Relaxed point defects in NiPd3S4 (P42/m)

Each is one defect in a periodic cell, named by the atoms that it adds and removes. Nearby atoms may have rearranged, and its site needn't be the most stable one. Unless it was free, the lattice is the bulk crystal's, which may come from another functional.

One interstitial H atom (HNi18Pd54S72, charge +1), relaxed in r2SCAN:
145
Lattice="6.3985 -12.7971 0 12.7971 0 -6.5436 0 6.3985 13.0873" pbc="T T T"
S 13.95 -4.353 -5.08
S 11.635 -2.056 -5.08
Pd 12.783 -0.01 -4.897
S 17.138 -11.649 -4.734
S 14.841 -7.547 -4.734
Pd 17.54 -9.865 -3.272
Pd 14.454 -9.33 -3.273
Ni 16 -6.396 -3.275
Pd 11.139 -3.464 -3.272
Pd 8.055 -2.937 -3.27
Pd 14.453 -2.936 -3.272
Ni 9.595 -0.003 -3.268
S 10.758 -11.657 -1.824
S 8.438 -7.539 -1.821
S 14.857 -7.548 -1.81
S 10.755 -5.25 -1.811
S 8.449 -1.158 -1.804
S 10.754 1.15 -1.811
Pd 6.394 -6.392 -1.628
Pd 12.815 -6.39 -1.641
Pd 6.407 -0.003 -1.627
Pd 12.8 0.002 -1.634
S 13.964 -10.752 -1.467
S 11.678 -8.44 -1.479
S 18.043 -8.447 -1.464
S 7.553 -4.351 -1.461
S 13.96 -4.344 -1.462
S 5.244 -2.046 -1.461
S 11.643 -2.046 -1.463
Pd 9.295 -11.238 0
Ni 6.377 -9.601 0.001
H 9.598 -9.598 0
Ni 12.819 -9.596 -0.002
Pd 9.901 -7.958 -0.001
Pd 16.266 -8.043 0
Pd 2.932 -4.755 -0.001
Pd 9.34 -4.756 -0.001
Pd 15.742 -4.747 -0.003
Ni 6.399 -3.199 0.001
Ni 12.801 -3.197 0
Pd 3.457 -1.641 0.001
Pd 9.866 -1.645 0.003
Pd 9.344 1.646 -0.003
S 7.518 -10.756 1.478
S 5.233 -8.444 1.465
S 11.679 -8.442 1.476
S 18.043 -8.448 1.464
S 7.553 -4.353 1.462
S 13.962 -4.346 1.462
S 5.244 -2.047 1.462
S 11.646 -2.047 1.464
S 7.566 2.043 1.462
Pd 6.391 -6.397 1.631
Pd 12.809 -6.393 1.636
Pd 6.402 -0.004 1.63
Pd 12.797 0 1.638
S 8.438 -7.538 1.824
S 14.854 -7.549 1.808
S 4.349 -5.24 1.806
S 10.755 -5.248 1.808
S 17.152 -5.246 1.809
S 2.043 -1.15 1.812
S 8.448 -1.156 1.809
S 14.846 -1.149 1.811
S 4.359 1.14 1.822
S 10.752 1.15 1.807
Pd 11.142 -9.862 3.274
Pd 8.056 -9.333 3.276
Ni 9.602 -6.397 3.277
Ni 15.998 -6.398 3.271
Pd 4.743 -3.461 3.271
Pd 11.141 -3.462 3.271
Pd 8.053 -2.936 3.27
Pd 14.456 -2.932 3.272
Ni 3.197 -0.001 3.279
Ni 9.598 -0.002 3.27
Pd 11.141 2.931 3.271
Pd 8.056 3.466 3.27
S 8.449 -7.551 4.74
S 14.844 -7.55 4.734
S 4.357 -5.245 4.731
S 10.751 -5.242 4.738
S 17.141 -5.247 4.734
S 2.048 -1.155 4.741
S 8.445 -1.153 4.733
S 14.843 -1.15 4.735
S 10.749 1.15 4.733
S 4.352 1.153 4.739
Pd 6.402 -6.399 4.908
Pd 12.801 -6.396 4.907
Pd 6.402 0.004 4.909
Pd 12.798 0.001 4.909
S 11.644 -8.446 5.081
S 7.551 -4.349 5.079
S 13.953 -4.348 5.08
S 5.243 -2.044 5.081
S 11.641 -2.047 5.078
S 13.949 2.047 5.08
S 1.157 2.051 5.082
S 7.555 2.05 5.078
S 11.633 4.345 5.082
Pd 9.864 -8.05 6.544
Pd 15.731 -4.752 6.543
Pd 9.332 -4.745 6.542
Ni 6.398 -3.197 6.544
Ni 12.795 -3.2 6.542
Pd 9.858 -1.652 6.539
Pd 3.462 -1.649 6.548
Pd 16.251 -1.645 6.545
Pd 9.334 1.648 6.541
Pd 2.938 1.652 6.546
Ni 0.003 3.2 6.544
Ni 6.4 3.199 6.543
Ni 12.793 3.197 6.544
Pd 9.855 4.748 6.546
S 7.552 -4.35 8.005
S 13.951 -4.35 8.006
S 11.639 -2.051 8.003
S 5.243 -2.048 8.009
S 1.156 2.047 8.008
S 7.555 2.046 8.007
S 5.246 4.35 8.008
Pd 6.398 -6.401 8.179
Pd 12.794 -6.398 8.177
Pd 6.396 -0.001 8.178
Pd 12.792 -0.002 8.18
S 8.446 -7.555 8.349
S 10.747 -5.245 8.346
S 8.445 -1.153 8.349
S 10.748 1.154 8.347
S 4.352 1.155 8.353
S 8.441 5.245 8.356
Ni 9.594 -6.401 9.809
Pd 4.743 -3.463 9.817
Pd 11.139 -3.464 9.811
Pd 8.054 -2.936 9.813
Ni 3.2 0.003 9.817
Ni 9.6 0 9.809
Pd 4.743 2.937 9.817
Pd 1.657 3.461 9.815
S 4.348 1.157 11.279
S 2.042 5.247 11.278
Pd 6.386 -6.406 11.449
S 7.517 -4.357 11.61
S 5.233 -2.042 11.625
